Relaxed structures: amorphous Al70Si30 oxynitride with 25% N

A learned potential made each cell by melting and quenching, and DFT then relaxed it at 0 K.

A cell of the glass, with its volume free (Al29N15O45Si12), relaxed in r2SCAN+rVV10:
101
Lattice="10.4133 0 0 0 10.4133 0 0 0 10.4133" pbc="T T T"
Al 5.446 9.885 0.01
O 7.14 0.13 0.073
Al 0.478 0.779 0.122
N 2.737 3.677 0.247
O 3.442 8.4 0.17
Al 4.117 4.712 0.502
Al 4.692 7.202 0.462
O 9.602 9.902 0.527
O 5.947 4.115 0.589
Al 7.962 1.489 0.839
N 9.71 2.207 1.005
O 0.922 7.96 0.981
O 5.954 8.309 1.037
Si 9.764 8.341 1.013
O 4.547 0.265 1.401
O 1.71 1.012 1.397
Al 2.308 2.818 1.73
N 4.467 5.99 1.84
N 6.992 1.972 2.222
Al 5.99 4.993 2.236
Al 7.088 7.886 2.332
O 8.785 8.279 2.255
O 7.326 6.115 2.408
Al 3.007 0.45 2.453
Al 5.27 1.522 2.536
O 10.122 5.745 2.628
Al 10.002 2.811 2.801
N 3.588 2.189 2.872
N 1.274 3.551 3.082
Al 3.732 6.841 3.346
O 8.6 3.862 3.371
Si 0.944 5.206 3.494
O 3.894 8.605 3.52
Si 7.212 2.94 3.611
Al 8.648 5.716 3.613
O 2.163 6.235 3.557
N 5.834 3.896 3.652
O 5.423 0.443 4.003
O 9.948 1.578 4.025
O 6.661 8.21 3.984
Al 2.589 2.659 4.411
N 2.8 0.316 4.531
O 0.737 9.037 4.505
Si 4.281 9.8 4.558
O 4.876 6.403 4.688
O 9.213 7.053 4.741
N 7.402 2.085 5.032
O 3.347 4.201 5.11
Al 5.06 4.592 5.131
O 0.377 5.044 5.103
Si 6.328 7.114 5.081
Al 9.537 8.731 5.072
Si 8.877 1.301 5.182
O 7.254 5.704 5.161
O 8.57 10.125 5.233
Si 1.681 9.86 5.492
Al 6.126 0.947 5.655
O 1.487 2.867 5.911
O 5.042 9.542 5.966
Al 1.939 4.604 6.16
Al 10.146 6.484 6.176
O 4.893 1.923 6.43
O 0.681 0.344 6.523
O 1.516 6.384 6.579
O 9.293 1.94 6.732
O 6.549 7.514 6.66
O 9.992 8.223 6.808
O 5.536 4.879 6.868
N 2.292 9.083 6.943
Al 7.153 5.746 7.035
O 6.894 0.387 7.215
Al 0.697 1.982 7.169
O 8.949 5.892 7.429
O 3.929 7.024 7.365
Si 2.406 7.47 7.406
Al 5.891 9.248 7.541
O 2.724 4.472 7.844
Al 0.244 9.503 7.807
Al 8.204 1.266 7.981
Si 4.523 1.678 7.988
Al 4.231 5.429 7.962
N 2.819 1.713 8.128
Al 2.853 10.317 8.354
O 9.126 10.229 8.488
N 4.701 10.412 8.688
O 5.339 2.906 8.838
O 7.145 5.145 8.892
O 1.737 7.288 8.921
N 0.435 2.406 9.011
Al 2.22 3.169 9.042
O 6.613 8.585 9.003
Al 8.803 5.975 9.217
N 7.967 2.574 9.445
N 1.356 9.85 9.402
Si 6.612 3.67 9.53
O 4.532 5.886 9.639
Al 8.104 9.281 9.621
Si 9.62 3.142 9.96
O 9.65 4.748 10.052
O 8.976 7.616 10.059
Si 1.88 8.376 10.129

A cell of the glass, with its volume free (Al29N15O45Si12), relaxed in r2SCAN+rVV10:
101
Lattice="10.3454 0 0 0 10.3454 0 0 0 10.3454" pbc="T T T"
O 7.502 1.441 0.33
Si 6.086 9.077 0.292
O 2.275 2.959 0.38
O 8.475 6.112 0.377
Al 9.173 7.793 0.647
O 4.817 8.072 0.615
Al 1.337 6.584 0.833
O 0.583 4.964 0.906
O 3.647 0.874 0.975
Si 6.38 2.435 1.015
O 9.255 9.575 1.037
Al 7.089 5.448 1.193
Al 0.386 0.346 1.304
Al 9.841 3.564 1.511
O 7.098 3.764 1.539
Si 2.933 2.197 1.62
Al 8.203 0.463 1.658
O 9.633 1.717 1.674
O 6.637 9.587 1.701
O 2.158 7.859 1.923
Al 3.9 7.989 2.187
N 10.031 7.269 2.323
O 1.64 1.488 2.444
O 6.011 1.611 2.396
N 3.657 3.203 2.754
O 7.342 6.247 2.874
N 4.731 6.565 2.911
Si 0.867 8.193 3.019
O 0.592 9.853 3.021
O 4.25 9.429 3.136
O 9.474 4.388 3.164
O 7.973 0.255 3.429
Al 4.135 4.86 3.434
Al 6.148 10.073 3.359
Al 9.106 6.211 3.498
Al 5.035 2.41 3.659
Si 6.116 6.914 3.822
Si 1.099 0.907 3.921
O 5.588 4.046 4.138
O 6.691 8.447 4.212
O 1.5 7.887 4.417
N 10.071 1.794 4.521
N 5.143 0.719 4.702
O 3.045 5.482 4.719
Si 3.801 9.916 4.692
Si 8.666 0.841 4.8
Al 9.408 3.584 4.77
N 2.328 0.422 4.994
N 9.128 6.867 5.215
O 7.44 1.771 5.346
O 5.931 6.315 5.343
Al 2.698 7.198 5.4
Al 8.093 8.301 5.607
O 3.857 8.533 5.564
O 7.989 4.179 5.663
O 0.27 4.415 5.839
Al 6.189 4.445 5.781
Al 2.047 4.704 5.938
N 8.978 9.931 5.863
Si 5.998 1.408 6.083
N 5.239 2.878 6.453
N 2.331 3.023 6.55
Al 10.17 6.171 6.555
Al 2.256 1.063 6.756
N 1.791 6.369 6.815
Al 5.965 6.842 7.14
O 7.09 8.212 7.119
O 6.201 0.319 7.177
Si 9.691 0.015 7.343
O 0.585 1.123 7.334
Si 3.828 2.815 7.393
Al 0.589 3.089 7.431
Al 8.043 4.294 7.515
N 6.374 5.165 7.532
O 9.232 2.885 7.649
O 10.322 9.009 7.92
O 9.239 5.594 7.976
N 3.516 1.286 8.061
O 4.534 7.075 8.208
Al 2.68 6.977 8.311
Al 7.018 9.645 8.292
O 8.538 0.45 8.471
O 3.905 4.03 8.552
O 2.425 8.65 8.627
O 7.127 3.184 8.717
O 0.998 4.275 8.688
Al 5.716 4.165 8.966
Al 8.459 2.205 9.202
Si 0.956 8.861 9.246
Al 9.873 5.205 9.647
O 5.572 10.157 9.56
Al 4.273 1.062 9.686
Al 2.428 4.319 9.694
O 7.322 8.474 9.792
Al 4.551 6.609 9.943
N 0.307 7.441 9.936
N 2.817 6.095 10.056
O 5.209 2.627 10.243
O 9.26 3.519 10.181
O 1.083 10.209 10.158
O 5.758 5.433 10.339

A cell of the glass, with its volume free (Al27N15O44Si13), relaxed in r2SCAN+rVV10:
99
Lattice="10.372 0 0 0 10.372 0 0 0 10.372" pbc="T T T"
Al 0.898 6.382 0.097
Al 3.88 9.945 0.068
O 1.364 2.061 0.225
Si 0.931 0.387 0.35
N 6.064 3.985 0.539
O 7.253 1.166 0.627
Al 7.745 2.873 0.585
O 2.251 9.775 0.831
Al 0.009 3.295 0.857
Si 6.458 5.622 0.943
O 5.182 6.699 0.904
Si 4.486 3.416 1.028
O 2.574 6.74 1.015
N 5.428 9.654 1.005
O 0.944 4.79 1.132
O 0.329 7.739 1.133
Al 9.271 8.857 1.253
N 10.076 0.193 1.468
O 4.655 1.912 1.457
Al 5.936 0.84 1.81
Al 5.149 8.163 1.99
Al 1.93 8.37 1.961
O 8.965 3.316 2.055
O 3.757 4.32 2.141
Al 2.349 5.315 2.15
N 7.262 5.708 2.4
O 3.572 8.205 2.77
N 8.507 8.605 3.047
Si 0.219 0.191 3.108
O 1.257 1.498 3.17
Al 8.618 4.622 3.225
O 9.378 6.227 3.436
Si 7.649 7.076 3.387
O 6.154 7.953 3.385
N 1.011 9.093 3.403
N 6.487 0.698 3.544
Al 10.184 7.763 3.748
O 3.871 1.635 3.805
N 1.984 6.023 3.763
Si 7.829 10.03 3.991
O 9.257 0.512 4.069
Al 3.294 7.197 4.206
Si 2.364 1.933 4.264
Si 5.119 0.889 4.587
O 8.521 4.085 4.961
O 4.756 6.666 5.015
O 4.533 9.757 5.003
O 7.51 6.815 5.083
N 1.807 3.255 5.192
Al 5.726 8.234 5.197
Al 1.953 5.059 5.286
O 9.919 7.928 5.481
N 7.222 9.442 5.518
O 2.233 0.924 5.611
O 2.607 8.01 5.585
O 5.277 1.929 5.866
Al 2.846 9.683 6.096
Al 9.039 2.9 6.271
Al 7.874 5.444 6.284
Al 1.044 7.751 6.334
Al 8.424 8.245 6.319
Si 1.541 2.215 6.544
O 0.957 5.989 6.549
O 3.235 5.146 6.609
Al 4.823 5.965 6.734
O 7.559 1.997 6.768
N 6.254 4.655 6.831
N 10.343 1.787 6.852
Si 6.094 2.893 6.909
O 5.353 7.782 7.041
O 1.221 9.353 6.999
Al 7.358 0.172 7.085
O 9 4.391 7.347
O 8.877 9.679 7.399
O 3.824 9.953 7.44
O 8.154 6.927 7.465
Al 0.029 0.095 7.63
O 2.477 2.42 7.844
Al 2.012 5.382 7.871
Si 4.968 9.057 8.041
N 6.296 9.988 8.44
O 5.691 2.832 8.465
O 0.97 4.218 8.642
O 4.6 5.745 8.711
Si 9.743 4.435 8.815
Al 5.917 4.55 8.905
O 2.09 6.62 9.079
Al 8.269 7.083 9.239
O 0.491 0.026 9.271
Si 2.697 2.302 9.444
O 9.763 6.031 9.449
O 4.157 8.45 9.409
O 3.507 0.98 9.615
O 7.106 5.822 9.754
N 9.127 3.332 9.88
Al 3.755 6.773 9.905
O 3.46 3.578 10.086
Al 6.917 9.861 10.141
N 8.123 8.514 10.309

A cell of the glass, with its volume free (Al29N15O45Si12), relaxed in r2SCAN+rVV10:
101
Lattice="10.3891 0 0 0 10.3891 0 0 0 10.3891" pbc="T T T"
Al 6.032 5.58 0.37
Si 3.967 7.486 0.374
O 4.083 2.444 0.592
O 4.304 5.788 0.602
Al 5.481 10.132 0.627
Al 5.986 2.416 0.95
Al 2.471 5.543 0.854
N 8.249 8.158 0.881
Si 0.266 0.336 0.95
N 5.271 8.357 1.064
O 1.385 1.427 1.238
N 2.501 7.355 1.224
Al 0.255 3.992 1.566
O 10.037 5.601 1.59
O 9.185 0.574 1.728
Al 2.715 2.419 1.724
N 7.703 3.033 1.688
O 2.027 4.048 1.736
Al 8.713 6.636 1.749
O 0.392 9.231 1.716
O 5.568 0.892 2.023
N 6.979 5.875 1.978
Si 1.786 8.412 2.281
Al 8.864 9.183 2.251
Al 6.293 7.774 2.492
O 2.728 9.688 2.539
Si 7.143 4.306 2.709
Al 8.765 1.843 2.936
O 10.051 3.133 2.987
O 7.141 9.436 2.968
O 5.599 3.763 3.083
O 9.054 7.561 3.323
Si 6.259 0.394 3.439
O 3.036 1.901 3.365
O 1.178 7.642 3.562
Al 3.156 0.151 3.95
O 3.281 4.625 4.026
N 7.219 1.567 4.076
O 8.073 4.474 4.081
O 5.642 7.542 4.143
O 4.949 10.285 4.316
Si 4.742 4.13 4.449
Si 10.286 7.146 4.415
N 9.737 0.848 4.546
Al 9.931 3.976 4.55
Al 2.638 3.094 4.631
O 3.026 8.737 4.997
N 0.127 5.594 5.059
O 0.995 2.958 5.212
O 5.815 5.046 5.252
Al 4.818 8.787 5.427
Si 0.611 1.325 5.501
Al 8.253 1.295 5.5
N 2.209 0.691 5.573
N 4.195 2.949 5.702
Al 6.289 6.836 5.663
O 9.976 8.109 5.696
Al 7.48 4.392 5.788
O 8.825 3.111 5.982
O 6.717 8.702 6.023
Si 2.469 9.491 6.339
O 7.55 6.001 6.633
O 4.799 7.26 6.573
Al 0.951 5.526 6.728
Al 3.727 1.353 6.837
N 4.064 9.88 6.95
O 7.454 0.635 7.024
O 2.636 5.843 6.988
O 0.044 1.37 7.125
Al 5.002 3.615 7.262
O 6.788 3.675 7.292
Si 10.201 8.142 7.327
Si 7.404 9.363 7.33
N 1.214 9.178 7.435
Al 9.572 2.851 7.652
O 0.349 4.123 7.685
Si 3.915 6.454 7.745
O 0.127 6.635 7.884
N 4.94 2.028 8.133
O 4.946 5.183 8.053
N 8.731 8.644 8.064
Al 0.981 0.384 8.337
O 2.436 1.407 8.331
Al 7.063 5.297 8.26
Al 6.742 1.715 8.467
Al 4.537 9.161 8.537
O 6.374 9.196 8.654
O 8.369 2.342 8.845
N 3.865 7.564 9.038
O 8.613 4.951 9.131
Al 0.056 5.04 9.228
O 6.707 6.585 9.443
Al 3.797 1.564 9.458
Al 7.689 8.085 9.578
O 0.097 0.168 9.774
O 1.639 5.324 9.79
O 4.106 10.263 9.891
O 6.456 1.082 10.164
O 6.404 3.925 10.154
Al 8.318 3.499 10.263
O 10.107 3.485 10.386

A cell of the glass, with its volume free (Al29N15O45Si12), relaxed in r2SCAN+rVV10:
101
Lattice="10.6164 0 0 0 10.6164 0 0 0 10.6164" pbc="T T T"
O 0.913 0.277 0.134
O 3.323 6.883 0.107
Si 3.987 0.621 0.293
O 9.608 9.252 0.264
N 4.143 9.547 0.287
Al 7.069 1.036 0.548
O 5.37 1.412 0.487
N 1.933 3.086 0.909
O 7.199 5.364 0.943
Al 0.822 4.543 1.056
N 1.042 7.925 1.148
O 4.68 4.404 1.214
Si 8.826 5.814 1.248
O 7.568 2.579 1.282
Al 1.363 1.405 1.426
Si 2.355 7.011 1.513
O 3.069 0.89 1.67
Al 6.357 4.007 1.674
Al 7.371 8.364 1.659
O 7.336 10.274 1.706
N 9.805 4.542 1.831
Si 4.56 8.927 1.804
O 5.736 7.881 1.868
Al 10.116 8.365 2.036
Al 3.213 3.793 2.097
N 8.705 7.238 2.122
N 2.098 5.446 2.237
Al 8.7 3.318 2.486
O 3.337 8.026 2.522
O 4.857 10.215 2.892
O 0.568 1.409 3.008
Al 6.58 10.498 3.248
O 7.071 3.919 3.303
Al 3.529 0.864 3.416
N 3.758 2.774 3.614
N 10.2 9.095 3.668
O 7.039 8.976 3.941
Al 0.636 10.493 4.016
O 9.142 2.745 4.08
Al 1.412 5.531 4.071
Al 2.722 8.56 4.18
O 6.769 1.273 4.255
O 1.523 7.311 4.287
N 2.443 10.313 4.263
O 1.48 3.589 4.585
Al 0.118 2.351 4.755
Al 7.506 2.968 4.752
O 10.432 5.75 4.883
Al 10.442 7.71 4.883
Si 3.132 3.592 4.967
O 3.051 5.323 4.974
O 10.554 0.707 5.446
O 3.839 7.932 5.448
Si 7.53 8.575 5.397
O 8.655 7.457 5.646
Al 6.719 0.609 5.937
O 8.081 10.049 6.044
O 7.975 4.361 6.111
O 5.159 0.022 6.221
Al 9.733 4.823 6.184
Si 3.423 6.451 6.243
O 6.284 8.11 6.322
O 7.354 2.119 6.433
O 10.4 3.194 6.39
O 3.756 3.272 6.443
Al 4.772 9.023 6.543
N 0.08 8.518 6.614
Al 9.866 10.191 6.721
N 4.807 5.722 6.875
N 2.261 6.833 7.328
Si 7.533 3.414 7.434
Al 9.104 7.491 7.461
Si 4.525 4.219 7.633
O 9.972 5.795 7.66
Si 1.288 8.08 7.747
Al 5.848 6.922 7.794
Al 10.252 2.374 7.95
O 6.067 3.678 7.996
O 10.426 0.594 8.054
O 7.577 6.738 8.099
O 4.681 8.35 8.18
O 8.813 9.05 8.301
O 8.727 3.127 8.46
O 1.164 2.418 8.779
N 1.951 9.325 8.844
Al 1.448 0.595 9.048
N 3.702 4.202 9.097
O 0.32 7.533 9.074
Si 10.436 5.957 9.277
O 5.653 6.244 9.532
Al 3.545 8.473 9.534
O 3.143 1.259 9.652
Al 2.471 3.074 9.716
O 7.77 0.312 9.77
Si 8.369 9.434 9.802
Al 7.364 6.5 9.886
O 0.924 5.012 9.951
N 9.097 6.05 10.207
Al 4.34 5.404 10.29
O 7.323 8.294 10.409
Al 0.702 9.021 10.354

A cell of the glass, with its volume free (Al29N15O45Si12), relaxed in r2SCAN+rVV10:
101
Lattice="10.4456 0 0 0 10.4456 0 0 0 10.4456" pbc="T T T"
N 0.968 3.867 0.084
O 4.442 7.133 0.171
O 5.901 1.691 0.406
O 5.689 4.488 0.422
O 8.638 4.789 0.364
Si 1.614 5.422 0.447
Al 7.867 1.681 0.521
Al 0.595 8.298 0.453
Al 2.772 0.099 0.791
O 1.212 1.025 0.835
O 6.565 8.699 0.84
N 0.342 6.539 0.911
O 9.631 2.128 0.979
Si 0.77 2.638 1.192
Al 4.53 5.529 1.315
Si 5.128 8.16 1.314
Si 8.143 8.801 1.276
Al 5.768 3.058 1.556
N 2.791 5.219 1.646
N 8.324 0.008 1.704
Al 10.151 0.394 1.729
N 3.955 9.271 1.688
O 0.615 9.263 1.923
O 3.491 1.283 2.045
O 5.475 6.811 2.247
N 7.356 2.62 2.264
O 8.606 7.613 2.29
O 4.675 3.869 2.696
Al 10.095 6.597 2.701
N 1.138 2.948 2.836
Si 4.087 0.029 2.879
Al 2.747 3.886 2.908
Al 7.29 0.919 2.954
O 9.488 5.105 3.23
N 5.649 0.202 3.439
Al 8.266 3.903 3.369
O 0.179 0.559 3.468
Al 1.061 9.38 3.665
Al 6.367 6.607 3.8
O 0.879 7.437 3.808
O 6.841 4.895 3.892
O 2.892 10.027 4.039
Si 0.299 2.108 4.097
O 6.736 8.206 4.325
N 9.052 2.49 4.42
Al 5.055 4.368 4.44
O 3.197 3.918 4.625
O 7.726 0.195 4.684
O 4.902 6.138 4.708
Si 6.271 9.686 4.697
O 0.641 9.217 5.418
Si 8.369 1.456 5.535
Al 1.396 7.587 5.522
N 1.06 1.94 5.612
Al 3.439 10.047 5.792
Al 2.689 2.787 5.872
O 5.484 3.499 5.932
O 3.096 8.028 5.871
O 3.806 1.46 6.034
N 5.339 9.944 6.055
Al 4.411 6.859 6.221
O 9.809 4.398 6.357
O 9.36 0.888 6.692
O 7.259 1.888 6.708
Al 0.461 10.394 6.707
Al 5.433 1.506 6.756
O 1.003 6.379 6.787
O 8.691 6.778 6.846
Al 0.338 3.077 6.885
Si 9.886 5.779 7.139
O 5.828 7.477 7.056
N 4.023 5.415 7.24
O 2.211 10.269 7.157
O 1.954 3.682 7.303
Si 5.228 4.272 7.388
Al 5.762 9.172 7.708
Al 2.337 5.328 7.806
Al 7.252 6.854 7.853
O 6.605 4.931 7.997
O 10.219 9.491 8.093
Al 8.415 1.826 8.182
O 4.947 2.855 8.225
O 7.499 8.823 8.189
O 5.612 0.434 8.294
O 9.988 2.644 8.385
O 4.053 8.603 8.541
Al 2.799 9.915 8.716
O 9.915 5.479 8.771
Si 8.84 9.433 8.922
O 8.367 0.521 9.39
Al 4.942 1.548 9.43
N 2.317 6.15 9.434
O 7.799 2.948 9.497
O 7.487 6.519 9.577
Si 3.18 7.593 9.623
O 3.378 0.809 9.697
Al 9.73 3.82 9.742
Al 7.114 4.723 9.787
N 2.112 8.897 10.081
Al 9.155 6.434 10.292
N 9.21 8.502 10.33
